Relaxed structures: amorphous Zr53Pb24Bi23 oxide

A learned potential made each cell by melting and quenching, and DFT then relaxed it at 0 K.

A cell of the glass, with its volume free (Bi8O61Pb9Zr20), relaxed in r2SCAN+rVV10:
98
Lattice="11.7119 0 0 0 11.7119 0 0 0 11.7119" pbc="T T T"
O 3.308 0.242 0.001
Zr 6.026 6.507 0.429
Zr 3.655 9.774 0.601
O 2.276 3.444 0.827
O 7.647 9.454 1.247
O 5.006 8.129 1.306
O 2.434 8.203 1.292
Pb 9.789 10.119 1.251
O 9.656 1.162 1.413
Bi 2.267 1.415 1.504
Zr 5.468 3.434 1.536
O 10.301 5.246 1.657
Zr 0.552 4.632 1.762
O 4.68 5.386 1.801
O 7.457 6.712 1.834
O 11.442 2.867 1.938
O 10.492 8.163 1.929
Zr 9.339 3.293 2.026
O 7.209 3.189 2.322
O 3.222 10.682 2.352
O 4.198 2.149 2.472
Zr 3.458 7.01 2.545
O 1.924 5.646 2.86
Zr 9.504 6.824 2.877
Zr 6.562 8.65 2.854
Pb 1.294 9.719 3.175
Bi 11.085 0.796 3.444
O 9.774 10.795 3.355
O 8.937 4.732 3.624
O 6.584 10.356 3.791
Pb 6.66 5.214 3.92
O 4.778 7.819 3.931
O 2.133 7.868 3.915
O 9.645 2.231 3.997
O 8.1 8.015 4.021
Pb 4.518 11.704 4.063
O 0.168 4.375 4.167
O 2.402 1.369 4.542
Bi 3.249 3.405 4.478
O 10.729 6.845 4.534
Zr 0.925 6.239 4.783
Pb 8.438 10.244 5.044
O 2.645 10.188 5.095
Bi 10.034 3.951 5.268
O 5.314 3.749 5.371
O 3.076 5.951 5.367
O 11.675 0.075 5.475
Zr 3.37 8.219 5.665
O 7.832 5.336 5.854
Zr 1.806 0.095 6.138
O 1.383 7.797 6.26
O 4.928 9.346 6.338
O 4.109 0.562 6.572
O 2.756 3.356 6.562
O 7.69 2.699 6.68
O 0.739 5.279 6.701
Pb 8.495 7.163 6.854
Zr 6.546 4.258 6.992
Zr 2.871 5.317 7.303
O 7.07 11.502 7.276
Pb 11.676 8.871 7.433
Zr 5.253 10.796 7.559
O 3.71 7.198 7.678
O 1.687 10.262 7.713
O 6.561 6.412 7.814
O 1.825 1.228 7.923
Zr 3.654 2.091 7.895
O 4.622 4.299 8.03
O 9.613 5.631 8.028
Bi 7.761 1.458 8.408
Zr 11.534 5.377 8.485
O 5.623 1.891 8.841
Zr 5.333 7.39 8.925
O 5.758 9.382 9.013
O 7.12 3.982 9.103
O 1.916 5.043 9.089
O 0.153 7.286 9.11
O 3.948 11.661 9.089
O 11.341 3.666 9.565
Bi 1.867 11.275 9.614
O 3.331 2.811 9.844
Zr 5.289 3.93 10.013
O 7.092 0.264 10.336
O 4.684 5.965 10.329
Pb 8.701 5.119 10.361
Zr 1.468 3.516 10.561
Pb 1.919 7.097 10.598
O 6.765 7.54 10.592
O 2.683 9.491 10.584
Zr 5.121 0.626 10.656
Bi 7.291 9.745 10.757
Bi 10.248 1.539 11.124
O 0.7 1.662 11.23
O 5.273 2.419 11.539
O 0.786 5.225 11.533
O 9.193 3.3 11.629
O 5.445 10.45 11.577
O 6.472 4.592 11.666

A cell of the glass, with its volume free (Bi10O64Pb9Zr20), relaxed in r2SCAN+rVV10:
103
Lattice="11.8406 0 0 0 11.8406 0 0 0 11.8406" pbc="T T T"
O 6.883 7.436 0.122
O 1.231 8.056 0.069
O 8.895 4.922 0.279
O 7.041 11.205 0.333
O 10.403 1.391 0.791
Bi 6.925 5.381 0.784
O 11.335 10.151 0.776
O 5.068 1.577 0.88
Zr 0.169 0.303 1.04
O 11.164 3.89 1.305
Zr 7.054 1.145 1.395
O 10.356 7.951 1.53
Zr 10.249 5.832 1.827
Pb 8.329 8.718 2.134
O 1.352 1.541 2.197
Bi 1.19 4.351 2.269
Zr 9.801 2.534 2.438
O 7.851 3.018 2.363
O 8.374 6.494 2.462
O 8.779 0.547 2.64
Bi 0.099 9.084 2.559
O 0.211 6.169 2.758
O 11.787 11.346 2.958
O 5.999 0.881 3.194
Pb 4.51 2.561 3.214
Pb 5.813 10.546 3.404
O 10.053 4.318 3.567
O 10.201 9.331 3.789
O 10.761 1.737 4.103
Pb 7.668 4.592 4.15
Zr 9.766 11.385 4.124
Zr 1.026 0.929 4.165
O 0.956 3.55 4.202
O 7.862 10.23 4.44
O 3.047 1.478 4.682
O 2.204 11.038 4.678
O 5.764 3.422 4.824
Zr 11.053 3.536 5.431
O 5.46 11.155 5.399
O 11.578 11.316 5.379
O 8.816 3.373 5.732
Bi 9.484 7.301 5.779
Bi 1.17 9.484 5.808
O 9.21 0.234 5.931
O 0.812 1.835 6.14
Pb 6.776 1.906 6.064
Zr 3.664 11.644 6.054
Bi 2.707 3.119 6.226
O 10.483 5.363 6.332
Pb 5.827 6.546 6.253
O 3.235 9.496 6.573
Bi 7.452 10.469 6.557
O 6.119 8.699 6.7
O 4.487 1.696 6.773
O 7.934 6.075 6.887
O 11.313 7.815 6.912
O 0.779 4.292 6.956
Zr 10.956 0.394 7.09
O 8.956 8.833 7.206
O 10.553 2.639 7.427
Zr 8.834 4.254 7.608
O 0.462 10.358 7.609
O 2.727 0.092 7.843
O 6.919 3.565 7.901
Zr 0.076 6.019 7.953
O 5.125 11.071 7.954
Zr 4.593 9.185 8.078
O 5.075 6.961 8.324
O 2.573 2.706 8.427
O 2.158 6.612 8.41
O 9.867 11.115 8.37
Zr 10.646 9.24 8.476
Zr 0.557 2.894 8.609
Zr 4.426 1.141 8.731
O 0.247 0.857 8.818
O 9.984 5.601 8.849
O 6.484 1.029 9.288
Bi 3.906 5.499 9.307
O 11.751 7.535 9.45
O 3 9.5 9.452
Zr 1.628 11.27 9.477
O 8.876 3.443 9.601
O 0.486 4.774 9.552
Pb 7.576 7.283 9.61
Zr 6.807 3.066 9.946
O 5.965 9.233 9.863
O 4.691 2.78 10.072
Zr 1.863 7.962 10.056
O 0.31 9.797 10.072
Bi 7.327 10.988 10.094
O 9.469 8.827 10.187
O 3.574 0.235 10.35
Pb 9.763 1.286 10.41
O 11.332 2.779 10.431
O 6.342 4.994 10.547
Zr 10.448 4.616 10.62
O 3.624 6.952 10.809
O 1.305 0.351 11.296
Zr 11.094 8.358 11.421
Bi 3.357 1.921 11.62
O 7.618 2.182 11.585
O 10.984 6.254 11.701
Pb 4.939 8.618 11.788

A cell of the glass, with its volume free (Bi8O61Pb9Zr20), relaxed in r2SCAN+rVV10:
98
Lattice="11.4427 0 0 0 11.4427 0 0 0 11.4427" pbc="T T T"
O 10.592 5.091 0.034
Pb 8.68 6.53 0.084
O 4.395 9.198 0.181
O 6.86 1.987 0.292
O 3.649 2.774 0.354
O 0.47 2.403 0.548
Bi 4.936 1.185 1.074
O 2.921 11.043 1.06
Zr 8.488 0.814 1.222
Zr 1.979 3.759 1.16
O 6.726 7.896 1.342
O 7.106 10.676 1.266
O 1.996 6.095 1.388
Zr 1.127 0.487 1.466
Zr 10.17 3.735 1.5
O 10.455 0.184 1.617
Pb 5.565 5.812 1.625
O 8.737 5.128 1.9
Pb 2.671 8.895 2.052
O 2.146 1.88 2.495
O 8.917 2.403 2.496
O 0.391 4.284 2.516
O 9.157 8.667 2.635
O 0.878 10.289 2.72
O 5.236 2.377 2.828
O 3.074 4.27 2.896
Zr 7.089 9.31 2.933
Zr 10.327 10.193 3.188
O 8.513 11.291 3.335
Zr 1.642 5.863 3.448
Pb 7.233 3.591 3.556
O 5.876 10.911 3.613
Pb 9.139 6.564 3.805
O 5.541 8.285 3.895
O 0.321 7.313 4.04
Bi 3.546 2.616 4.061
O 3.339 6.631 4.175
O 6.841 5.975 4.632
Bi 4.31 9.852 4.831
Zr 7.27 0.138 5.041
O 7.871 9.372 4.994
O 10.688 10.262 5.175
O 6.861 2.056 5.268
O 0.987 5.139 5.272
Zr 5.057 6.453 5.251
O 4.435 4.347 5.477
O 9.687 7.395 5.982
Zr 0.37 7.101 6.094
O 1.686 8.769 6.069
O 5.73 10.773 6.235
O 8.586 4.159 6.341
O 4.488 8.205 6.323
Zr 9.302 9.405 6.43
O 8.57 0.002 6.653
Pb 2.322 4.445 6.829
Bi 0.932 10.639 6.843
Bi 6.058 3.503 6.88
O 3.165 10.7 6.877
Pb 9.932 2.466 7.049
O 2.078 6.569 7.2
O 4.593 1.969 7.399
O 5.532 5.935 7.429
Bi 8.726 5.878 7.485
O 11.107 8.853 7.531
O 10.863 5.635 7.632
Zr 3.018 8.334 7.713
Pb 6.429 8.573 7.756
Zr 4.708 0.051 7.967
O 8.704 9.4 8.414
O 10.623 0.229 8.599
O 8.27 2.116 8.682
Zr 8.431 11.424 8.794
O 4.349 9.515 8.92
O 1.696 9.622 8.882
O 6.473 11.154 8.948
O 11.317 2.911 9.067
O 3.566 6.969 9.236
O 5.8 3.761 9.286
O 9.001 4.756 9.429
Pb 3.446 2.836 9.548
Zr 11.198 4.898 9.603
Zr 5.364 5.842 9.575
O 6.592 7.366 9.74
Bi 11.258 8.961 9.724
O 3.741 0.571 9.793
O 0.508 6.912 9.775
Zr 10.878 1.315 10.311
Zr 7.636 3.322 10.294
Zr 2.961 10.261 10.531
O 1.691 4.626 10.57
O 9.101 0.111 10.734
O 0.945 0.005 10.853
Zr 2.313 6.611 10.878
Bi 6.397 9.254 11.077
O 6.905 5.107 11.192
O 9.369 2.552 11.342
O 4.229 5.772 11.303
O 1.793 8.622 11.364

A cell of the glass, with its volume free (Bi8O61Pb9Zr20), relaxed in r2SCAN+rVV10:
98
Lattice="11.4855 0 0 0 11.4855 0 0 0 11.4855" pbc="T T T"
O 3.359 5.293 0.025
O 8.091 10.901 0.438
Zr 10.175 3.635 0.476
O 10.275 1.527 0.628
O 8.034 3.189 0.65
Zr 5.116 6.111 0.773
O 0.601 4.218 1.003
O 7.247 6.337 1.039
Pb 10.508 7.204 1.035
Zr 4.451 11.461 1.049
Bi 7.31 8.786 1.131
O 0.401 9.306 1.15
O 3.827 2 1.16
Pb 2.142 7.029 1.23
Zr 7.687 1.305 1.274
O 2.359 11.064 1.27
O 5.649 4.233 1.398
Zr 10.21 10.677 1.403
Bi 1.4 1.669 1.987
O 9.568 4.975 1.951
O 9.326 8.946 1.984
Zr 7.612 4.565 2.182
O 6.024 0.837 2.312
O 4.505 7.006 2.377
O 8.735 0.183 2.743
O 4.5 10.329 2.848
O 11.366 0.133 2.85
O 11.012 2.789 3.209
O 6.676 8.73 3.214
Pb 4.324 2.723 3.326
O 7.983 2.754 3.258
O 2.197 3.546 3.316
Pb 2.232 10.127 3.251
O 2.655 0.896 3.615
Zr 9.739 1.423 3.924
Bi 0.479 4.528 3.854
O 6.773 5.454 3.854
Bi 6.271 10.788 4.019
Zr 5.744 7.105 4.201
O 10.358 0.131 5.423
Pb 7.049 3.316 5.388
O 4.164 6.673 5.417
Pb 10.595 9.383 5.409
O 5.695 1.533 5.462
O 8.75 1.971 5.658
Pb 1.339 1.032 5.776
O 6.758 7.758 5.788
O 0.32 3.753 5.869
O 1.04 10.188 6.13
O 5.537 10.238 6.12
Pb 9.197 6.518 6.542
O 8.465 10.028 6.63
Bi 2.896 9.444 6.851
Zr 9.074 0.49 7.045
O 3.245 0.26 7.078
Zr 5.306 0.576 7.168
Bi 3.968 6.233 7.435
Zr 6.795 8.979 7.388
O 2.127 7.286 7.549
O 10.575 8.098 7.601
Zr 0.087 3.605 7.839
O 7.255 0.812 7.971
O 10.564 5.448 8.021
O 1.149 1.834 8.078
O 7.838 7.204 8.098
O 4.85 8.051 8.114
O 9.894 2.282 8.157
O 10.396 11.175 8.383
O 1.545 4.835 8.656
Zr 0.524 6.797 8.743
O 5.588 10.431 8.704
O 4.665 1.712 8.776
O 2.642 9.895 8.898
Zr 2.752 0.902 9.089
Pb 8.033 3.113 9.147
Zr 9.995 9.315 9.209
O 7.954 9.64 9.281
O 0.38 8.639 9.756
Zr 10.734 1.11 9.95
Zr 4.432 9.156 10.006
Zr 7.03 11.28 10.025
Bi 7.821 6.334 10.133
O 8.543 1.263 10.22
O 11.385 3.133 10.179
O 2.749 2.69 10.288
O 1.128 0.455 10.36
O 9.293 4.71 10.44
O 3.605 11.184 10.625
Zr 1.608 4.349 10.728
O 0.837 6.289 10.697
O 5.467 7.443 10.743
O 9.306 7.745 10.652
O 10.541 10.6 10.844
Bi 4.797 2.973 10.934
Zr 1.444 10.007 10.985
O 6.043 1.198 11.293
O 2.936 8.56 11.322
O 5.686 10.093 11.412

A cell of the glass, with its volume free (Bi10O64Pb9Zr20), relaxed in r2SCAN+rVV10:
103
Lattice="11.6467 0 0 0 11.6467 0 0 0 11.6467" pbc="T T T"
O 1.157 2.824 0.502
O 0.123 8.11 0.518
Zr 10.344 9.688 0.522
O 11.525 11.344 0.454
Zr 1.57 0.893 0.657
Zr 8.842 1.359 0.755
O 3.127 9.652 0.838
O 8.682 10.972 0.782
O 7.359 2.552 1.366
O 8.47 6.411 1.474
O 3.483 1.055 1.593
O 3.643 5.042 1.608
Bi 4.704 6.929 1.571
O 11.091 4.432 1.698
Zr 1.75 4.542 1.762
Zr 10.709 6.617 1.755
Zr 4.516 10.944 1.784
O 5.825 9.226 2.173
O 1.043 6.37 2.346
O 10.218 8.745 2.337
Pb 1.617 8.761 2.395
O 9.866 1.627 2.492
O 1.209 0.428 2.596
O 6.21 0.057 2.877
O 5.834 6.006 3.1
Pb 6.316 2.307 3.321
O 3.522 7.666 3.29
O 1.858 3.343 3.364
Zr 7.868 6.091 3.411
O 3.495 10.528 3.465
Pb 10.914 11.589 3.539
Pb 10.423 3.54 3.669
O 9.993 6.263 3.694
Zr 6.973 9.947 3.744
O 8.13 4.076 3.824
Bi 2.569 1.358 3.886
O 7.875 8.114 4.041
Pb 4.014 5.361 4.555
Pb 9.985 8.402 4.756
Zr 3.762 8.99 4.845
O 8.556 10.727 4.832
O 0.773 0.931 5.102
O 5.699 9.663 5.2
O 7.745 1.852 5.324
O 7.433 5.898 5.477
O 5.443 3.938 5.733
O 1.937 8.202 5.66
Zr 7.484 3.83 5.915
O 4.381 7.35 6.082
O 3.141 10.545 6.142
Pb 4.993 0.335 6.263
Zr 8.627 0.288 6.448
Bi 6.764 7.434 6.7
Bi 1.157 10.226 6.673
Pb 0.54 2.379 6.758
O 10.152 1.446 7.03
O 9.048 4.309 7.138
O 8.976 7.796 7.109
O 3.719 2.119 7.156
Zr 2.687 7.143 7.3
O 3.228 5.043 7.354
Bi 10.577 5.817 7.525
O 7.011 0.276 7.642
Zr 4.9 3.76 7.742
O 6.833 3.127 7.803
O 9.556 10.512 7.762
O 5.945 5.788 7.876
O 1.306 0.446 7.986
O 1.11 6.111 8.267
O 1.774 8.906 8.255
O 4.433 11.261 8.643
Bi 8.857 2.968 8.902
Zr 9.044 8.868 8.932
Zr 3.071 1.286 8.952
O 10.765 4.259 9.169
O 3.448 7.014 9.242
O 10.28 7.105 9.202
Pb 10.936 0.15 9.251
O 2.046 3.004 9.299
Zr 2.459 4.933 9.43
O 7.465 7.349 9.442
Zr 6.247 0.239 9.518
O 4.967 2.039 9.565
Zr 5.466 6.556 9.695
O 7.543 10.218 9.692
O 4.495 4.634 9.755
O 10.873 9.59 9.945
Bi 0.552 7.744 10.029
O 7.913 4.352 10.303
Bi 3.512 9.766 10.285
O 5.233 8.445 10.497
O 2.45 0.238 10.609
O 7.43 1.532 10.599
O 1.384 5.226 11.143
Zr 8.369 6.308 11.059
O 10.072 2.359 11.164
Bi 6.144 3.328 11.21
Zr 11.252 4.013 11.199
O 9.038 8.361 11.19
O 5.327 11.008 11.329
O 10.32 5.81 11.455
O 6.296 5.978 11.489
Bi 6.927 9.363 11.614

A cell of the glass, with its volume free (Bi8O61Pb9Zr20), relaxed in r2SCAN+rVV10:
98
Lattice="11.4535 0 0 0 11.4535 0 0 0 11.4535" pbc="T T T"
O 0.045 4.749 0.097
Zr 7.962 5.496 0.214
O 4.325 2.389 0.617
O 6.005 5.4 0.559
Bi 6.981 8.622 0.638
O 8.858 9.659 0.68
O 2.645 0.128 0.827
O 10.514 2.01 0.943
O 5.686 10.991 0.988
O 2.147 3.517 1.319
O 0.329 10.235 1.433
Bi 8.27 2.39 1.473
Zr 4.588 4.354 1.539
O 8.152 6.882 1.781
O 8.98 4.367 1.852
O 1.488 7.833 1.883
Bi 11.405 3.631 2.122
Zr 2.887 1.704 2.16
O 6.358 3.459 2.23
O 4.228 8.833 2.347
Bi 10.037 9.415 2.447
Zr 2.131 9.764 2.426
O 10.713 6.213 2.778
O 1.119 1.613 3.005
O 3.948 5.739 3.025
Zr 5.424 10.468 2.961
O 3.545 11.355 3.211
O 4.06 2.999 3.338
O 7.407 9.934 3.423
O 9.764 11.303 3.442
Zr 8.833 5.899 3.533
Zr 0.994 6.77 3.543
O 8.268 2.18 3.709
O 6.016 0.74 3.945
Zr 4.337 7.587 4.048
O 1.076 10.474 4
Zr 6.226 2.823 4.139
O 1.427 4.85 4.185
O 2.435 8.36 4.237
O 10.769 2.803 4.403
Zr 11.387 0.702 4.47
Zr 8.011 0.189 4.631
O 6.135 6.856 4.62
O 8.787 7.557 4.625
O 7.629 4.491 4.674
Zr 3.454 4.519 4.773
O 5.226 9.314 4.785
O 0.119 7.717 5.05
O 10.044 5.027 5.297
Zr 7.186 8.627 5.306
Pb 3.709 0.728 5.529
O 5.178 3.84 5.537
Zr 9.004 3.151 5.623
O 9.622 1.038 5.782
O 3.527 6.319 5.812
O 7.215 1.959 5.908
Zr 0.516 3.755 5.86
Zr 1.344 9.298 5.872
O 0.894 1.554 6.13
O 7.859 10.349 6.087
O 2.524 3.576 6.26
O 11.264 10.537 6.255
Pb 6.433 5.546 6.519
O 2.923 10.388 6.505
Pb 10.362 6.789 6.661
O 0.675 5.391 7.114
O 5.375 0.411 7.18
O 10.497 3.075 7.184
O 7.13 7.834 7.178
Bi 10.773 0.759 7.549
O 1.569 8.061 7.463
Zr 2.427 6.301 7.727
O 7.951 3.616 7.774
Zr 6.647 1.759 7.921
Pb 4.54 9.981 8.095
Bi 2.989 2.325 8.295
O 5.061 2.889 8.521
O 8.512 0.855 8.554
O 2.882 4.43 8.877
O 4.025 6.942 8.861
Pb 8.375 8.387 8.889
Bi 9.463 3.633 9.337
O 3.612 0.104 9.513
Pb 5.248 5.068 9.555
O 9.349 5.689 9.947
O 1.476 6.389 9.94
O 6.29 1.104 10.051
O 1.644 2.418 10.099
O 6.983 9.816 10.07
Bi 8.08 0.101 10.53
O 7.375 7.204 10.547
Zr 1.86 4.313 10.783
O 7.933 3.536 10.922
Pb 3.202 7.537 10.87
Zr 4.6 0.633 11.12
Pb 11.079 6.881 11.131
Pb 0.457 0.483 11.293
O 3.574 5.308 11.4
